Relaxed point defects in PmMgGe (I4/mmm)

Each is one defect in a periodic cell, named by the atoms that it adds and removes. Nearby atoms may have rearranged, and its site needn't be the most stable one. Unless it was free, the lattice is the bulk crystal's, which may come from another functional.

One interstitial N atom (Ge4Mg4NPm4), relaxed in r2SCAN with the lattice free:
13
Lattice="4.2848 4.2848 0 4.2907 -4.2907 0 -10.7267 10.7267 -7.7437" pbc="T T T"
Mg -6.445 8.524 -7.735
Mg -8.628 10.707 -7.735
Mg -4.252 10.717 -7.735
N -2.152 10.709 -7.735
Mg -6.435 12.9 -7.735
Ge -0.007 8.564 -5.662
Ge -4.294 8.567 -5.642
Pm -2.152 10.709 -5.283
Pm -2.149 6.421 -5.145
Pm -0.004 4.276 -2.581
Pm 4.284 4.273 -2.443
Ge 2.142 2.131 -2.084
Ge 2.139 6.418 -2.064
